Relaxed structures: Ba3LaO4

In Ba3LaO4, one O atom in 16 (next to 4 Ba and 2 La) was replaced by N, S or Cl. All runs used one cell of 32 atoms, in which the atoms and the lattice relaxed.

Ba3LaO4 (P-1), relaxed in r2SCAN:
{"group": "P-1", "cell": {"a": 3.81, "b": 6.657, "c": 6.68, "alpha": 79.74, "beta": 89.99, "gamma": 73.38}, "sites": [["Ba", "1a", 0, 0, 0], ["Ba", "2i", 0.2509, 0.4979, 0.7501], ["La", "1f", 0.5, 0, 0.5], ["O", "2i", 0.1083, 0.7832, 0.3952], ["O", "2i", 0.3815, 0.237, 0.1572]]}

Ba3LaO4 (P-1), relaxed in PBEsol:
{"group": "P-1", "cell": {"a": 3.771, "b": 6.586, "c": 6.611, "alpha": 79.75, "beta": 89.99, "gamma": 73.37}, "sites": [["Ba", "1a", 0, 0, 0], ["Ba", "2i", 0.251, 0.4978, 0.7502], ["La", "1f", 0.5, 0, 0.5], ["O", "2i", 0.1084, 0.7831, 0.3955], ["O", "2i", 0.3812, 0.2376, 0.1569]]}

Ba3LaO4 (P-1), relaxed in HSE06:
{"group": "P-1", "cell": {"a": 3.8, "b": 6.642, "c": 6.663, "alpha": 79.76, "beta": 89.98, "gamma": 73.39}, "sites": [["Ba", "1a", 0, 0, 0], ["Ba", "2i", 0.2503, 0.4993, 0.7498], ["La", "1f", 0.5, 0, 0.5], ["O", "2i", 0.1081, 0.7837, 0.3953], ["O", "2i", 0.3817, 0.2367, 0.1574]]}

N substituting for O (next to 4 Ba and 2 La) in Ba3LaO4 (P-1), 1 in 16, relaxed in r2SCAN:
32
Lattice="5.1618 -1.9117 6.5861 6.3964 5.7226 0.0024 -1.2418 7.6341 6.5821" pbc="T T T"
O 4.676 3.831 1.002
Ba 2.884 1.905 1.652
O 0.917 3.841 2.601
N 7.243 5.719 2.633
La 5.805 3.867 3.281
La 5.809 7.575 3.292
O 4.235 1.832 3.996
O 4.217 5.723 4.011
Ba 2.285 3.8 4.928
Ba 8.668 5.715 4.936
Ba 2.279 7.64 4.931
O 0.489 5.72 5.524
O 6.861 3.796 5.598
O 6.883 7.643 5.607
Ba 5.161 1.891 6.583
Ba 11.543 3.818 6.595
Ba 5.166 5.72 6.586
Ba 5.159 9.551 6.579
O 3.473 3.788 7.609
O 3.457 7.636 7.604
O 9.834 5.727 7.652
Ba 8.046 3.811 8.239
Ba 1.636 5.726 8.214
Ba 8.05 7.629 8.243
O 6.071 5.724 9.187
O 6.063 9.514 9.177
La 4.541 3.806 9.874
La 4.532 7.64 9.869
O 3.029 5.714 10.518
O 9.38 7.714 10.594
Ba 7.43 9.554 11.514
O 5.641 7.643 12.104

N substituting for O (next to 4 Ba and 2 La) in Ba3LaO4 (P-1), 1 in 16, relaxed in PBEsol:
32
Lattice="5.1069 -1.8927 6.5169 6.3282 5.6652 0.0023 -1.2286 7.5575 6.5127" pbc="T T T"
O 4.628 3.795 0.994
Ba 2.851 1.885 1.633
O 0.906 3.801 2.576
N 7.171 5.662 2.605
La 5.738 3.821 3.25
La 5.742 7.507 3.262
O 4.19 1.817 3.951
O 4.174 5.665 3.966
Ba 2.261 3.762 4.876
Ba 8.576 5.657 4.88
Ba 2.254 7.563 4.879
O 6.788 3.757 5.537
O 0.486 5.662 5.466
O 6.812 7.565 5.547
Ba 5.106 1.87 6.515
Ba 11.419 3.781 6.53
Ba 5.111 5.661 6.515
Ba 5.104 9.457 6.512
O 3.435 3.747 7.528
O 3.418 7.559 7.523
O 9.728 5.668 7.577
Ba 1.617 5.669 8.126
Ba 7.962 3.772 8.153
Ba 7.963 7.552 8.155
O 6.005 5.666 9.092
O 5.998 9.419 9.083
La 4.494 3.77 9.769
La 4.484 7.56 9.764
O 2.996 5.656 10.402
O 9.28 7.632 10.481
Ba 7.352 9.459 11.392
O 5.586 7.567 11.976

N substituting for O (next to 4 Ba and 2 La) in Ba3LaO4 (P-1), 1 in 16, relaxed in HSE06:
32
Lattice="5.153 -1.9072 6.5709 6.3821 5.7079 0.0046 -1.2378 7.6157 6.5653" pbc="T T T"
O 4.668 3.822 1.004
Ba 2.882 1.896 1.658
O 0.912 3.833 2.596
N 7.234 5.705 2.623
La 5.797 3.86 3.272
La 5.8 7.552 3.283
O 4.228 1.82 3.99
O 4.215 5.708 4
Ba 2.272 3.791 4.913
Ba 8.64 5.701 4.922
Ba 2.265 7.621 4.918
O 0.489 5.705 5.506
O 6.844 3.786 5.584
O 6.867 7.624 5.593
Ba 5.152 1.886 6.567
Ba 11.522 3.808 6.587
Ba 5.155 5.705 6.571
Ba 5.147 9.528 6.564
O 3.469 3.776 7.591
O 9.816 5.712 7.64
O 3.454 7.617 7.587
Ba 8.041 3.8 8.224
Ba 1.638 5.716 8.2
Ba 8.044 7.61 8.228
O 6.058 5.709 9.166
O 6.049 9.489 9.156
La 4.523 7.621 9.846
La 4.533 3.797 9.85
O 3.029 5.699 10.491
O 9.359 7.703 10.571
Ba 7.408 9.53 11.485
O 5.633 7.625 12.071

S substituting for O (next to 4 Ba and 2 La) in Ba3LaO4 (P-1), 1 in 16, relaxed in r2SCAN:
32
Lattice="5.2018 -1.9238 6.6315 6.4556 5.7842 0.0021 -1.2485 7.7106 6.6333" pbc="T T T"
O 4.765 3.903 1.043
Ba 3.016 2.026 1.567
O 0.869 3.883 2.649
S 7.536 5.784 2.551
La 5.733 3.746 3.397
La 5.712 7.829 3.394
O 4.282 1.895 4.046
O 4.265 5.796 4.054
Ba 2.269 3.821 4.948
Ba 2.257 7.713 4.99
Ba 8.808 5.806 5.181
O 0.464 5.782 5.532
O 6.895 3.821 5.614
O 6.91 7.744 5.647
Ba 5.243 5.78 6.604
Ba 5.225 1.892 6.681
Ba 5.221 9.686 6.66
O 3.518 7.718 7.649
O 3.553 3.783 7.652
O 9.893 5.823 7.766
Ba 1.794 5.684 8.192
Ba 8.143 3.865 8.343
Ba 8.078 7.732 8.316
O 6.1 5.793 9.257
O 6.049 9.599 9.269
La 4.604 3.865 9.923
La 4.556 7.691 9.923
O 3.057 5.753 10.565
O 9.47 7.769 10.671
Ba 7.459 9.667 11.548
O 5.677 7.72 12.157
Ba 10.322 11.553 13.113

S substituting for O (next to 4 Ba and 2 La) in Ba3LaO4 (P-1), 1 in 16, relaxed in PBEsol:
32
Lattice="5.1441 -1.9035 6.5617 6.3821 5.7237 0.0038 -1.2329 7.6302 6.5624" pbc="T T T"
O 4.715 3.869 1.036
Ba 2.977 2.005 1.552
S 7.451 5.722 2.525
O 0.862 3.833 2.622
La 5.667 3.71 3.361
La 5.653 7.746 3.361
O 4.228 1.868 4.004
O 4.221 5.731 4.01
Ba 2.246 3.78 4.896
Ba 2.232 7.633 4.939
Ba 8.708 5.744 5.126
O 0.462 5.722 5.476
O 6.822 3.784 5.558
O 6.838 7.661 5.588
Ba 5.186 5.719 6.536
Ba 5.168 1.869 6.611
Ba 5.163 9.587 6.592
O 3.515 3.74 7.568
O 3.473 7.639 7.566
O 9.78 5.76 7.688
Ba 1.771 5.625 8.102
Ba 7.989 7.653 8.23
Ba 8.053 3.825 8.256
O 6.035 5.734 9.16
O 5.983 9.503 9.172
La 4.551 3.825 9.818
La 4.503 7.612 9.818
O 3.022 5.693 10.448
O 9.363 7.695 10.559
Ba 7.378 9.568 11.426
O 5.62 7.641 12.029
Ba 10.205 11.435 12.978

S substituting for O (next to 4 Ba and 2 La) in Ba3LaO4 (P-1), 1 in 16, relaxed in HSE06:
32
Lattice="5.1936 -1.9184 6.6162 6.4453 5.7706 0.003 -1.2448 7.6914 6.6173" pbc="T T T"
O 4.756 3.888 1.038
Ba 3.016 2.017 1.576
S 7.526 5.768 2.541
O 0.861 3.876 2.644
La 5.725 3.737 3.387
La 5.707 7.81 3.383
O 4.283 1.893 4.039
O 4.263 5.788 4.046
Ba 2.256 3.813 4.932
Ba 2.244 7.693 4.978
Ba 8.782 5.79 5.165
O 0.464 5.767 5.512
O 6.876 3.808 5.597
O 6.895 7.729 5.632
Ba 5.239 5.767 6.586
Ba 5.215 9.662 6.647
Ba 5.214 1.89 6.665
O 3.548 3.778 7.638
O 3.518 7.7 7.638
O 9.877 5.812 7.746
Ba 1.803 5.678 8.18
Ba 8.145 3.857 8.324
Ba 8.076 7.712 8.297
O 6.088 5.78 9.241
O 6.035 9.571 9.25
La 4.597 3.856 9.9
La 4.552 7.673 9.903
O 3.061 5.735 10.543
O 9.462 7.748 10.643
Ba 7.438 9.644 11.52
O 5.672 7.703 12.125
Ba 10.309 11.524 13.087

Cl substituting for O (next to 4 Ba and 2 La) in Ba3LaO4 (P-1), 1 in 16, relaxed in r2SCAN:
32
Lattice="5.1829 -1.9209 6.6158 6.4408 5.7858 -0.0016 -1.247 7.7099 6.6233" pbc="T T T"
O 4.763 3.89 1.051
Ba 3.005 2.041 1.55
O 0.859 3.867 2.64
Cl 7.511 5.783 2.556
La 5.685 3.702 3.403
La 5.669 7.875 3.39
O 4.258 1.906 4.033
O 4.292 5.795 4.023
Ba 2.26 3.83 4.943
Ba 2.257 7.709 4.988
Ba 8.814 5.808 5.197
O 0.455 5.784 5.542
O 6.88 3.844 5.564
O 6.889 7.734 5.592
Ba 5.226 5.786 6.583
Ba 5.208 1.903 6.668
Ba 5.205 9.682 6.651
O 3.526 3.81 7.638
O 3.484 7.717 7.648
O 9.889 5.817 7.716
Ba 1.79 5.665 8.18
Ba 8.117 3.871 8.318
Ba 8.04 7.736 8.285
O 6.072 5.793 9.237
O 6.033 9.62 9.248
La 4.59 3.877 9.903
La 4.546 7.684 9.905
O 3.032 5.769 10.574
O 9.447 7.755 10.639
Ba 7.449 9.667 11.533
O 5.653 7.712 12.158
Ba 3.872 5.767 13.064

Cl substituting for O (next to 4 Ba and 2 La) in Ba3LaO4 (P-1), 1 in 16, relaxed in PBEsol:
32
Lattice="5.1234 -1.8999 6.5439 6.3662 5.7234 -0.0009 -1.2319 7.6268 6.5509" pbc="T T T"
O 4.706 3.852 1.038
Ba 2.965 2.017 1.535
Cl 7.424 5.72 2.528
O 0.852 3.821 2.612
La 5.623 3.67 3.363
La 5.609 7.784 3.353
O 4.206 1.881 3.988
O 4.246 5.728 3.977
Ba 2.237 3.788 4.89
Ba 2.233 7.626 4.934
Ba 8.711 5.744 5.136
O 6.807 3.805 5.511
O 0.453 5.722 5.485
O 6.816 7.648 5.534
Ba 5.165 5.723 6.514
Ba 5.148 1.88 6.594
Ba 5.145 9.579 6.578
O 3.483 3.767 7.551
O 9.77 5.753 7.632
O 3.439 7.635 7.562
Ba 1.763 5.606 8.09
Ba 8.02 3.829 8.227
Ba 7.947 7.653 8.196
O 6.005 5.732 9.136
O 5.966 9.519 9.148
La 4.535 3.834 9.795
La 4.492 7.604 9.798
O 2.994 5.707 10.458
O 9.337 7.678 10.522
Ba 7.366 9.563 11.409
O 5.594 7.63 12.028
Ba 3.829 5.707 12.925

Cl substituting for O (next to 4 Ba and 2 La) in Ba3LaO4 (P-1), 1 in 16, relaxed in HSE06:
32
Lattice="5.1751 -1.9149 6.5991 6.4331 5.7724 -0.0018 -1.2434 7.6895 6.6062" pbc="T T T"
O 4.757 3.874 1.049
Ba 3.008 2.032 1.549
Cl 7.504 5.768 2.549
O 0.848 3.854 2.635
La 5.677 3.692 3.393
La 5.662 7.858 3.38
O 4.261 1.908 4.022
O 4.299 5.785 4.008
Ba 2.246 3.819 4.928
Ba 2.244 7.688 4.975
Ba 8.797 5.793 5.186
O 6.861 3.832 5.546
O 0.451 5.769 5.523
O 6.874 7.719 5.573
Ba 5.224 5.773 6.563
Ba 5.201 9.658 6.636
Ba 5.196 1.899 6.651
O 3.524 3.806 7.623
O 3.484 7.699 7.637
O 9.875 5.806 7.695
Ba 1.802 5.655 8.162
Ba 8.119 3.863 8.294
Ba 8.037 7.717 8.262
O 6.059 5.78 9.218
O 6.019 9.596 9.227
La 4.585 3.869 9.877
La 4.543 7.666 9.884
O 3.038 5.749 10.549
O 9.442 7.733 10.609
Ba 7.431 9.646 11.502
O 5.649 7.694 12.123
Ba 3.868 5.752 13.03
